Relaxed structures: In0.375Ga0.625N/In0.375Al0.625N on In0.375Ga0.625N(0001)

Each layer is strained to the substrate's lattice, and an alloy is one quasirandom cell.

A superlattice of the two layers (Al16Ga16In16N48), relaxed in r2SCAN:
96
Lattice="6.634 0 0 -3.317 5.7452 0 0 0 31.8368" pbc="T T T"
N 1.78 0.873 0.632
N 4.849 0.871 0.636
N 3.312 3.818 0.658
N -0.001 3.929 0.926
In 0 1.831 1.322
Ga 3.312 1.888 1.335
Ga -1.693 4.806 1.369
Ga 1.688 4.803 1.383
N -1.775 4.864 3.322
N 3.314 1.908 3.355
N 1.779 4.857 3.354
N 0.011 1.785 3.458
Ga 4.985 0.967 4.026
In -0.011 3.843 3.955
Ga 3.337 3.832 3.988
Ga 1.653 0.943 4.051
N 4.978 1.059 5.997
N 3.419 3.782 5.963
N 1.657 0.947 6.053
N -0.093 3.78 6.094
Ga 3.329 1.926 6.614
Ga -0.016 1.934 6.677
Ga -1.652 4.763 6.68
In 1.668 4.781 6.698
N 3.314 1.933 8.55
N -0.009 2.033 8.679
N -1.577 4.727 8.656
N 1.567 4.73 8.834
In 1.671 0.959 9.401
Ga -0.023 3.842 9.417
In 4.949 0.985 9.456
In 3.336 3.81 9.489
N -0.021 3.942 11.467
N 1.757 0.915 11.583
N 4.865 0.923 11.616
N 3.315 3.821 11.659
In -0.001 1.929 12.241
Ga -1.661 4.802 12.199
Ga 1.643 4.798 12.183
Ga 3.308 1.911 12.266
N 3.315 1.926 14.245
N -1.755 4.841 14.173
N 1.752 4.839 14.164
N 0 1.814 14.407
Ga 1.693 0.933 14.878
Ga 4.943 0.93 14.879
Ga 3.314 3.846 14.868
In 0.002 3.888 14.921
N 1.824 0.868 16.836
N 4.829 0.866 16.848
N 3.322 3.83 16.893
N 0.01 3.988 17.081
In 0.014 1.854 17.438
Al 3.322 1.89 17.489
Al -1.671 4.822 17.503
Al 1.688 4.817 17.525
N 3.322 1.916 19.438
N -1.8 4.895 19.387
N 1.819 4.886 19.43
N 0.02 1.755 19.57
In -0.008 3.852 19.983
Al 3.351 3.852 20.019
Al 1.651 0.943 20.095
Al 5.001 0.974 20.07
N 3.462 3.771 21.927
N 1.666 0.945 22.031
N 4.985 1.099 21.971
N -0.124 3.763 22.107
Al 3.34 1.933 22.534
Al -0.016 1.942 22.623
Al -1.644 4.758 22.626
In 1.675 4.781 22.631
N 3.315 1.938 24.399
N -1.54 4.707 24.535
N -0.005 2.075 24.566
N 1.535 4.707 24.764
In 1.678 0.957 25.262
In 4.947 0.989 25.317
Al -0.027 3.846 25.293
In 3.345 3.806 25.362
N -0.033 3.977 27.287
N 1.794 0.888 27.445
N 4.819 0.898 27.478
N 3.311 3.813 27.536
In -0.005 1.923 28.015
Al -1.665 4.799 28.009
Al 1.633 4.797 27.989
Al 3.304 1.9 28.081
N 1.768 4.847 29.9
N -1.788 4.852 29.912
N 3.305 1.913 29.993
N -0.007 1.759 30.166
Al 3.306 3.841 30.543
Al 1.674 0.922 30.58
Al 4.944 0.918 30.576
In -0.007 3.871 30.627

A superlattice of the two layers (Al16Ga16In16N48), relaxed in r2SCAN:
96
Lattice="6.634 0 0 -3.317 5.7452 0 0 0 31.8368" pbc="T T T"
N -0.007 1.758 0.56
N 3.306 1.908 0.603
N -1.795 4.851 0.574
N 1.748 4.835 0.841
In -0.063 3.785 1.239
Ga 1.633 0.941 1.276
Ga 4.982 0.983 1.308
Ga 3.344 3.815 1.312
N 1.648 0.951 3.3
N 4.99 1.082 3.275
N 3.435 3.772 3.268
N -0.101 3.766 3.374
Ga 3.328 1.92 3.893
In 1.669 4.784 3.93
Ga -0.01 1.934 3.978
Ga -1.649 4.764 3.961
N 3.318 1.923 5.827
N -1.573 4.723 5.934
N -0.003 2.027 5.969
N 1.573 4.721 6.08
In 1.679 0.951 6.682
In 4.953 0.968 6.726
Ga -0.013 3.844 6.687
In 3.335 3.805 6.762
N -0.012 3.945 8.738
N 1.767 0.908 8.85
N 4.865 0.912 8.888
N 3.318 3.817 8.946
In 0.006 1.924 9.48
Ga 3.31 1.897 9.543
Ga -1.649 4.803 9.478
Ga 1.643 4.796 9.48
N 3.313 1.908 11.523
N -1.736 4.848 11.454
N 1.746 4.839 11.48
N 0.014 1.806 11.618
Ga 4.974 0.964 12.147
Ga 3.339 3.831 12.102
Ga 1.669 0.943 12.176
In -0.009 3.842 12.208
N 4.967 1.068 14.116
N 3.429 3.766 14.086
N 1.683 0.954 14.165
N -0.083 3.78 14.363
Ga 0.001 1.867 14.806
Ga 3.334 1.921 14.813
Ga -1.692 4.803 14.821
In 1.725 4.812 14.838
N 0.009 1.735 16.77
N 3.321 1.917 16.84
N -1.808 4.88 16.779
N 1.806 4.87 16.994
Al 1.636 0.945 17.429
Al 5.008 0.984 17.446
In -0.035 3.804 17.353
Al 3.357 3.84 17.445
N 5.005 1.126 19.345
N 3.479 3.767 19.334
N 1.655 0.957 19.382
N -0.122 3.756 19.48
Al 3.347 1.936 19.911
Al -0.011 1.951 20.023
Al -1.637 4.76 20.003
In 1.679 4.791 19.974
N 3.318 1.934 21.774
N -1.533 4.708 21.911
N -0.004 2.077 21.956
N 1.541 4.707 22.117
In 1.681 0.956 22.634
In 4.946 0.981 22.693
In 3.346 3.808 22.734
Al -0.018 3.854 22.668
N -0.022 3.986 24.664
N 1.804 0.889 24.804
N 4.823 0.897 24.855
N 3.316 3.817 24.92
In 0.006 1.924 25.359
Al -1.655 4.811 25.382
Al 1.639 4.805 25.383
Al 3.306 1.894 25.456
N -1.777 4.87 27.284
N 1.771 4.857 27.313
N 3.304 1.905 27.368
N 0.008 1.758 27.492
Al 3.335 3.832 27.898
Al 1.658 0.936 27.986
Al 4.97 0.962 27.954
In -0.021 3.841 27.985
N 3.453 3.745 29.816
N 1.675 0.939 29.91
N 4.956 1.092 29.854
N -0.132 3.751 30.122
Al -0.017 1.866 30.5
Al 3.329 1.915 30.488
Al -1.697 4.785 30.522
In 1.713 4.8 30.542
